Relaxed point defects in Nb2MoO8 (P1)

Each is one defect in a periodic cell, named by the atoms that it adds and removes. Nearby atoms may have rearranged, and its site needn't be the most stable one. Unless it was free, the lattice is the bulk crystal's, which may come from another functional.

Ru in place of one Mo atom (Mo15Nb32O128Ru, charge +1, atomic moments summing to 0.9 μB), relaxed in r2SCAN:
176
Lattice="-5.8075 -7.8903 10.0893 -5.7576 8.0372 10.0894 -15.4202 0.0085 -0.0016" pbc="T T T"
O -13.502 0.25 0.498
O -9.644 0.244 0.486
O -5.798 0.243 0.493
O -1.945 0.242 0.494
O -11.569 0.291 2.141
O -15.433 0.299 2.158
O -7.724 0.295 2.153
O -3.87 0.294 2.159
O -9.657 -1.637 2.625
O -5.821 -1.637 2.631
O -1.96 -1.637 2.638
Nb -13.496 0.531 2.626
O -13.529 -1.624 2.679
Nb -9.648 0.543 2.659
Nb -5.797 0.544 2.663
Nb -1.942 0.539 2.656
O -17.284 0.325 4.561
O -9.63 0.31 4.561
O -5.735 0.326 4.562
O -13.359 0.364 4.55
O -15.291 -3.541 6.375
O -11.444 -3.459 6.375
O -7.574 -3.532 6.376
O -3.721 -3.539 6.373
Mo -17.004 -3.309 6.376
Mo -13.16 -3.276 6.378
Mo -9.284 -3.3 6.377
Mo -5.432 -3.304 6.377
O -17.152 -1.601 6.377
O -13.362 -1.559 6.366
O -9.419 -1.587 6.374
O -5.577 -1.595 6.376
O -15.226 0.37 6.378
O -11.514 0.374 6.369
O -7.56 0.506 6.376
O -3.668 0.459 6.373
Mo -16.967 0.649 6.376
Ru -13.235 0.61 6.378
Mo -9.271 0.652 6.375
Mo -5.387 0.676 6.376
O -13.385 2.286 6.39
O -17.051 2.353 6.375
O -9.523 2.351 6.373
O -5.542 2.378 6.376
O -11.439 4.434 6.37
O -7.562 4.397 6.373
O -3.694 4.416 6.373
O -15.259 4.456 6.373
Mo -9.274 4.647 6.375
Mo -16.981 4.676 6.374
Mo -13.142 4.736 6.371
Mo -5.41 4.654 6.377
O -17.329 -3.663 8.194
O -9.619 -3.658 8.187
O -5.755 -3.665 8.193
O -13.468 -3.639 8.189
O -17.288 0.317 8.187
O -13.353 0.318 8.2
O -9.636 0.302 8.179
O -5.729 0.314 8.184
O -17.301 4.292 8.182
O -13.456 4.295 8.163
O -9.605 4.288 8.186
O -5.737 4.295 8.191
O -13.517 2.243 10.019
O -17.389 -5.716 10.103
O -13.535 -5.715 10.088
O -9.682 -5.717 10.094
O -5.82 -5.72 10.105
Nb -17.379 -3.916 10.084
Nb -13.525 -3.918 10.084
Nb -9.671 -3.918 10.082
Nb -5.815 -3.921 10.083
O -17.379 -1.731 10.103
O -13.525 -1.722 10.066
O -9.665 -1.735 10.102
O -5.804 -1.738 10.101
Nb -17.362 0.068 10.089
Nb -13.498 0.074 10.117
Nb -9.651 0.063 10.082
Nb -5.795 0.062 10.078
O -17.371 2.249 10.096
O -9.65 2.241 10.093
O -5.793 2.243 10.1
Nb -17.357 4.049 10.077
Nb -9.646 4.041 10.078
Nb -5.791 4.044 10.081
Nb -13.501 4.05 10.071
O -17.348 6.231 10.087
O -13.495 6.224 10.058
O -9.646 6.225 10.094
O -5.784 6.227 10.103
Nb -17.326 8.031 10.07
Nb -13.479 8.028 10.073
Nb -9.634 8.024 10.079
Nb -5.78 8.026 10.082
O -19.305 -3.67 10.598
O -15.45 -3.662 10.582
O -11.597 -3.662 10.579
O -7.739 -3.67 10.584
O -19.286 0.317 10.583
O -15.433 0.323 10.58
O -11.572 0.321 10.595
O -7.722 0.312 10.574
O -19.279 4.311 10.584
O -15.423 4.294 10.575
O -11.576 4.288 10.573
O -7.715 4.295 10.579
O -13.523 -3.604 12.239
O -9.667 -3.615 12.246
O -21.212 0.373 12.241
O -17.364 0.372 12.248
O -13.505 0.375 12.24
O -9.645 0.367 12.248
O -13.499 4.343 12.229
O -9.644 4.35 12.241
O -21.205 4.361 12.246
O -17.353 4.361 12.242
O -21.23 -3.611 12.25
O -17.381 -3.612 12.253
O -7.754 -5.551 12.733
O -15.457 -5.547 12.727
O -11.613 -5.545 12.725
O -15.45 -1.559 12.725
O -11.599 -1.561 12.724
O -7.736 -1.566 12.73
Nb -7.718 0.617 12.748
O -19.292 2.434 12.726
O -15.439 2.421 12.725
O -11.583 2.419 12.727
O -7.722 2.418 12.722
Nb -15.425 4.599 12.749
Nb -11.57 4.598 12.749
Nb -7.717 4.598 12.75
O -19.317 -5.555 12.777
Nb -19.307 -3.361 12.754
Nb -15.452 -3.362 12.752
Nb -11.595 -3.362 12.751
Nb -7.74 -3.368 12.752
O -19.306 -1.561 12.762
Nb -19.291 0.631 12.752
Nb -15.44 0.619 12.757
Nb -11.568 0.618 12.759
Nb -19.281 4.604 12.751
O -23.106 -3.585 14.648
O -15.41 -3.59 14.643
O -11.546 -3.582 14.644
O -23.086 0.409 14.64
O -19.23 0.442 14.647
O -15.38 0.403 14.646
O -11.525 0.397 14.649
O -23.083 4.388 14.641
O -19.224 4.394 14.65
O -15.374 4.39 14.647
O -11.519 4.386 14.643
O -19.267 -3.597 14.666
O -22.939 -1.514 16.463
O -19.065 -1.459 16.457
O -15.22 -1.537 16.464
O -11.364 -1.532 16.468
O -21.046 0.544 16.46
O -13.341 0.522 16.466
O -9.485 0.518 16.466
O -17.196 0.551 16.463
Mo -22.762 0.764 16.458
Mo -18.905 0.801 16.467
Mo -15.054 0.757 16.469
Mo -11.198 0.751 16.471
O -22.924 2.467 16.461
O -19.044 2.508 16.47
O -15.203 2.463 16.466
O -11.349 2.456 16.467
O -23.084 0.399 18.274
O -19.23 0.423 18.278
O -15.382 0.39 18.28
O -11.525 0.388 18.285
